Relaxed structures from a DFT study of these cases:
- the reaction HfI4 → HfI3* + I* on amorphous Si3N4 with 4.3 NH2 and 4.3 NH per nm²
- the reaction N-H* + HfI4 → N-HfI3* + HI on amorphous Si3N4 with 4.3 NH2 and 4.3 NH per nm²
- HfI4 adsorbed on amorphous Si3N4 with 4.3 NH2 and 4.3 NH per nm²

They can include metastable forms and reference structures, such as a clean host or a free molecule. Learned potentials proposed many of the starting structures, and made any amorphous part.

A slab (H27HfI3N46Si31), relaxed in r2SCAN+rVV10 with the first 39 atoms held:
108
Lattice="10.7284 0 0 0.5929 10.8538 0 0 0 27.5" pbc="T T F"
H 2.188 4.547 6
H 5.754 2.33 6.18
H 10.494 4.26 6.169
H 3.997 7.335 6.398
H 6.981 8.052 6.418
H 3.483 2.948 6.589
H 6.258 10.457 6.727
H 5.228 4.858 6.786
Si 1.007 4.578 6.898
H 1.956 8.568 7.009
H 10.335 1.802 7.178
N 3.734 6.919 7.282
Si 5.192 1.868 7.478
N 3.711 2.662 7.536
N 8.811 6.255 7.483
H 2.967 10.382 7.474
N 5.474 0.144 7.553
H 8.732 0.884 7.606
H 11.187 8.916 7.608
N 0.959 6.191 7.706
Si 7.428 7.49 7.714
N 8.138 0.096 7.828
Si 4.791 5.75 7.882
Si 2.231 7.385 7.867
N 10.335 8.554 8.019
N 1.193 3.546 8.276
Si 10.277 6.88 8.401
N 3.258 10.443 8.433
Si 10.619 2.415 8.501
N 6.178 6.616 8.522
Si 6.696 0.455 8.708
N 6.376 2.136 8.84
Si 2.89 3.427 8.774
Si 9.291 9.658 8.783
Si 8.696 4.95 8.914
N 7.897 8.588 8.904
N 9.094 3.269 8.985
N 3.942 4.813 9.137
N 2.371 7.853 9.543
Si 2.27 0.796 9.613
N 0.55 1.141 9.558
Si 3.489 9.263 9.631
Si 7.491 3.033 9.844
N 9.791 5.973 9.787
N 7.273 4.741 9.888
N 3.1 2.258 9.982
N 4.982 8.626 9.999
Si 6.642 8.917 10.044
Si 6.424 6.201 10.215
N 7.111 10.531 10.346
N 9.653 10.531 10.308
Si 3.932 5.093 10.828
N 3.434 10.565 10.806
Si 10.539 0.259 10.893
Si 1.963 7.075 11.116
N 7.048 7.581 11.087
N 5.012 6.288 11.246
N 2.309 5.341 11.313
Si 10.014 5.765 11.441
N 7.788 2.483 11.481
Si 8.437 10.34 11.508
Si 3.68 2.441 11.601
N 4.659 3.79 11.603
Si 4.7 7.948 11.618
N 0.974 9.672 11.606
N 10.504 4.123 11.792
N 11.11 7.044 11.783
N 3.037 7.992 12.149
N 4.756 1.266 12.226
Si 9.457 2.754 12.238
N 10.499 1.363 12.252
Si 1.43 4.203 12.322
Si 4.385 10.704 12.265
Si 10.637 8.583 12.439
N 8.962 8.869 12.357
N 2.227 2.684 12.523
H 5.099 4.032 12.487
N 8.686 6.006 12.505
Si 7.91 7.525 12.542
Si 6.46 1.76 12.58
N 5.273 9.28 12.578
N 7.418 0.391 12.903
Si 2.142 9.364 12.857
Si 1.294 1.387 13.245
N 2.953 10.825 13.318
H 8.938 5.721 13.452
H 5.756 9.099 13.455
H 7.932 10.686 13.741
N 6.142 2.78 13.933
N 0.857 8.826 13.876
N 9.178 3.085 13.97
N 1.305 4.735 14.027
N 7.032 7.68 14.021
H 8.499 3.835 14.087
H 0.953 5.688 14.114
H 6.489 6.872 14.305
H 8.785 2.253 14.414
H 5.262 2.577 14.388
H 2.223 4.734 14.473
H 6.823 3.003 14.641
H 0.884 8.24 14.698
N 0.862 1.808 14.833
H 7.62 7.927 14.809
H 1.248 1.162 15.516
Hf 10.825 3.467 15.683
I 9.597 6.092 16.034
I 8.992 2.239 17.357
I 2.199 3.932 17.407

A slab (H28HfI4N46Si31), relaxed in r2SCAN+rVV10 with the first 39 atoms held:
110
Lattice="10.7284 0 0 0.5929 10.8538 0 0 0 27.5" pbc="T T F"
H 2.188 4.547 6
H 5.754 2.33 6.18
H 10.494 4.261 6.169
H 3.997 7.335 6.398
H 6.981 8.052 6.417
H 3.483 2.948 6.589
H 6.258 10.457 6.727
H 5.228 4.859 6.786
Si 1.007 4.577 6.898
H 1.956 8.568 7.009
H 10.335 1.802 7.178
N 3.734 6.919 7.282
Si 5.192 1.868 7.478
N 3.711 2.662 7.536
N 8.811 6.255 7.483
H 2.967 10.382 7.474
N 5.474 0.144 7.553
H 8.732 0.884 7.605
H 11.187 8.916 7.608
N 0.959 6.191 7.706
Si 7.428 7.49 7.714
N 8.138 0.096 7.828
Si 4.791 5.75 7.882
Si 2.231 7.385 7.867
N 10.335 8.554 8.019
N 1.193 3.546 8.275
Si 10.277 6.88 8.401
N 3.258 10.443 8.433
Si 10.619 2.415 8.501
N 6.178 6.616 8.522
Si 6.697 0.455 8.707
N 6.376 2.136 8.839
Si 2.889 3.427 8.774
Si 9.291 9.658 8.783
Si 8.696 4.95 8.914
N 7.897 8.588 8.904
N 9.094 3.269 8.985
N 3.942 4.813 9.137
N 2.371 7.853 9.543
Si 2.261 0.791 9.615
N 0.541 1.142 9.563
Si 3.491 9.261 9.633
Si 7.492 3.033 9.84
N 9.806 5.964 9.792
N 7.276 4.746 9.89
N 3.083 2.256 9.985
N 4.983 8.626 10.002
Si 6.642 8.921 10.047
Si 6.433 6.211 10.224
N 7.106 10.534 10.344
N 9.646 10.518 10.313
Si 3.939 5.096 10.822
N 3.425 10.561 10.81
Si 10.524 0.261 10.893
Si 1.959 7.081 11.101
N 7.038 7.601 11.115
N 5.016 6.288 11.249
N 2.305 5.346 11.286
N 7.777 2.47 11.46
Si 10.005 5.766 11.458
Si 8.427 10.33 11.516
Si 3.678 2.439 11.597
N 4.644 3.789 11.592
Si 4.71 7.948 11.625
N 0.968 9.673 11.605
N 10.493 4.12 11.842
N 0.385 7.045 11.79
N 3.033 7.996 12.123
N 4.741 1.264 12.233
N 10.479 1.356 12.264
Si 9.4 2.749 12.291
Si 1.434 4.199 12.251
Si 4.375 10.706 12.272
Si 10.645 8.581 12.442
N 8.977 8.861 12.373
N 2.225 2.696 12.533
H 5.111 3.988 12.475
N 8.693 6.022 12.514
Si 6.448 1.764 12.555
Si 7.909 7.528 12.585
N 5.249 9.281 12.597
Si 2.156 9.362 12.83
N 7.37 0.374 12.886
Si 1.263 1.404 13.225
H 8.58 5.358 13.272
N 2.924 10.841 13.311
H 5.753 9.116 13.465
N 6.169 2.877 13.823
H 8.046 10.766 13.785
N 8.98 3.154 13.921
N 0.903 8.754 13.905
N 1.415 4.846 13.985
N 7.062 7.702 14.061
H 6.93 3.418 14.207
H 0.686 5.538 14.187
H 2.285 5.301 14.314
H 6.449 6.98 14.414
H 8.585 2.386 14.456
H 5.451 2.663 14.499
H 9.762 3.5 14.462
H 1.234 4.031 14.599
N 0.841 1.948 14.811
H 7.58 8.123 14.826
H 10.72 1.536 15.189
H 1.567 1.725 15.488
I 3.353 7.084 15.812
Hf 0.876 8.594 15.869
I 9.279 10.23 16.168
I 10.097 6.341 16.492
I 2.264 10.387 17.465

A slab (H28N46Si31), relaxed in r2SCAN+rVV10 with the first 39 atoms held:
105
Lattice="10.7284 0 0 0.5929 10.8538 0 0 0 27.5" pbc="T T F"
H 2.188 4.547 6
H 5.754 2.33 6.18
H 10.494 4.261 6.169
H 3.997 7.335 6.398
H 6.981 8.052 6.417
H 3.483 2.948 6.589
H 6.258 10.457 6.727
H 5.228 4.859 6.786
Si 1.007 4.577 6.898
H 1.956 8.568 7.009
H 10.335 1.802 7.178
N 3.734 6.919 7.282
Si 5.192 1.868 7.478
N 3.711 2.662 7.536
N 8.811 6.255 7.483
H 2.967 10.382 7.474
N 5.474 0.144 7.553
H 8.732 0.884 7.605
H 11.187 8.916 7.608
N 0.959 6.191 7.706
Si 7.428 7.49 7.714
N 8.138 0.096 7.828
Si 4.791 5.75 7.882
Si 2.231 7.385 7.867
N 10.335 8.554 8.019
N 1.193 3.546 8.275
Si 10.277 6.88 8.401
N 3.258 10.443 8.433
Si 10.619 2.415 8.501
N 6.178 6.616 8.522
Si 6.697 0.455 8.707
N 6.376 2.136 8.839
Si 2.889 3.427 8.774
Si 9.291 9.658 8.783
Si 8.696 4.95 8.914
N 7.897 8.588 8.904
N 9.094 3.269 8.985
N 3.942 4.813 9.137
N 2.371 7.853 9.543
Si 2.256 0.794 9.615
N 0.538 1.14 9.562
Si 3.483 9.266 9.639
Si 7.495 3.031 9.833
N 9.806 5.949 9.782
N 7.275 4.743 9.894
N 3.059 2.272 10.009
N 4.979 8.626 10.005
Si 6.639 8.922 10.046
Si 6.433 6.21 10.219
N 7.11 10.534 10.349
N 9.65 10.518 10.312
Si 3.937 5.106 10.816
N 3.431 10.572 10.804
Si 10.546 0.224 10.899
Si 1.944 7.115 11.105
N 7.053 7.594 11.098
N 2.307 5.36 11.272
N 5.023 6.288 11.256
Si 10.012 5.775 11.447
N 7.778 2.461 11.458
Si 8.444 10.318 11.515
Si 3.662 2.449 11.62
N 4.635 3.795 11.595
Si 4.684 7.951 11.623
N 0.982 9.66 11.62
N 11.096 7.049 11.755
N 10.499 4.128 11.864
Si 1.436 4.235 12.245
N 3.034 7.987 12.154
N 4.72 1.262 12.255
N 10.494 1.359 12.256
Si 9.409 2.739 12.276
Si 4.34 10.693 12.278
N 8.971 8.864 12.395
Si 6.437 1.755 12.533
H 5.129 4.003 12.458
N 8.705 6.021 12.515
Si 10.669 8.573 12.547
N 2.225 2.744 12.606
Si 7.923 7.526 12.554
N 5.257 9.282 12.592
N 7.391 0.389 12.897
Si 2.073 9.318 12.967
Si 1.262 1.396 13.226
H 8.558 5.318 13.229
N 2.917 10.836 13.33
H 5.742 9.117 13.467
H 7.86 10.663 13.715
N 6.174 2.876 13.812
H 1.138 6.16 13.818
N 8.992 3.131 13.924
N 1.488 5.184 13.905
N 0.881 8.65 13.955
N 7.042 7.646 14.051
H 6.93 3.421 14.197
H 2.455 5.266 14.213
H 6.446 6.865 14.296
H 8.514 2.354 14.37
H 5.429 2.684 14.464
H 9.853 3.239 14.453
H 0.974 4.703 14.643
N 0.799 1.901 14.831
H 7.641 7.853 14.84
H 0.086 1.291 15.22
H 1.595 1.831 15.457

A slab (H28N46Si31), relaxed in r2SCAN+rVV10 with the first 39 atoms held:
105
Lattice="10.7284 0 0 0.5929 10.8538 0 0 0 27.5" pbc="T T F"
H 2.188 4.547 6
H 5.754 2.33 6.18
H 10.494 4.26 6.169
H 3.997 7.335 6.398
H 6.981 8.052 6.418
H 3.483 2.948 6.589
H 6.258 10.457 6.727
H 5.228 4.858 6.786
Si 1.007 4.578 6.898
H 1.956 8.568 7.009
H 10.335 1.802 7.178
N 3.734 6.919 7.282
Si 5.192 1.868 7.478
N 3.711 2.662 7.536
N 8.811 6.255 7.483
H 2.967 10.382 7.474
N 5.474 0.144 7.553
H 8.732 0.884 7.606
H 11.187 8.916 7.608
N 0.959 6.191 7.706
Si 7.428 7.49 7.714
N 8.138 0.096 7.828
Si 4.791 5.75 7.882
Si 2.231 7.385 7.867
N 10.335 8.554 8.019
N 1.193 3.546 8.276
Si 10.277 6.88 8.401
N 3.258 10.443 8.433
Si 10.619 2.415 8.501
N 6.178 6.616 8.522
Si 6.696 0.455 8.708
N 6.376 2.136 8.84
Si 2.89 3.427 8.774
Si 9.291 9.658 8.783
Si 8.696 4.95 8.914
N 7.897 8.588 8.904
N 9.094 3.269 8.985
N 3.942 4.813 9.137
N 2.371 7.853 9.543
Si 2.261 0.795 9.617
N 0.538 1.134 9.558
Si 3.487 9.26 9.627
Si 7.498 3.029 9.837
N 9.798 5.967 9.785
N 7.274 4.739 9.891
N 3.066 2.266 10.008
N 4.98 8.624 9.998
Si 6.639 8.916 10.04
Si 6.424 6.198 10.215
N 7.101 10.53 10.345
N 9.645 10.519 10.316
Si 3.917 5.095 10.824
N 3.43 10.558 10.805
Si 10.526 0.267 10.897
Si 1.964 7.064 11.101
N 7.039 7.587 11.096
N 5.013 6.282 11.247
N 2.292 5.341 11.269
Si 10.036 5.744 11.443
N 7.792 2.458 11.457
Si 8.424 10.339 11.511
Si 3.646 2.451 11.635
N 4.627 3.793 11.604
Si 4.701 7.942 11.613
N 0.966 9.681 11.61
N 10.527 4.112 11.799
N 11.11 7.052 11.762
N 3.035 7.988 12.145
N 4.742 1.272 12.246
N 10.484 1.357 12.265
Si 9.441 2.777 12.274
Si 4.383 10.705 12.258
Si 1.443 4.258 12.396
Si 10.637 8.576 12.422
N 8.958 8.863 12.375
Si 6.455 1.778 12.538
H 5.1 4.014 12.475
N 8.723 6.018 12.505
Si 7.921 7.505 12.539
N 2.223 2.704 12.616
N 5.269 9.276 12.581
Si 2.147 9.366 12.837
N 7.386 0.391 12.9
Si 1.265 1.387 13.242
H 8.604 5.332 13.242
N 2.953 10.827 13.311
H 5.758 9.113 13.455
H 7.84 10.666 13.716
N 6.212 2.894 13.815
N 9.047 3.228 13.907
N 0.86 8.815 13.874
N 1.385 4.952 13.978
H 1.356 5.96 14.027
N 7.038 7.63 14.035
H 6.99 3.429 14.176
H 6.412 6.863 14.251
H 9.89 3.57 14.367
H 8.697 2.46 14.468
H 5.469 2.733 14.475
H 0.954 8.156 14.634
H 2.035 4.582 14.655
H 7.631 7.79 14.839
N 0.753 1.728 14.852
H 10.681 1.178 15.136
H 1.484 1.581 15.536
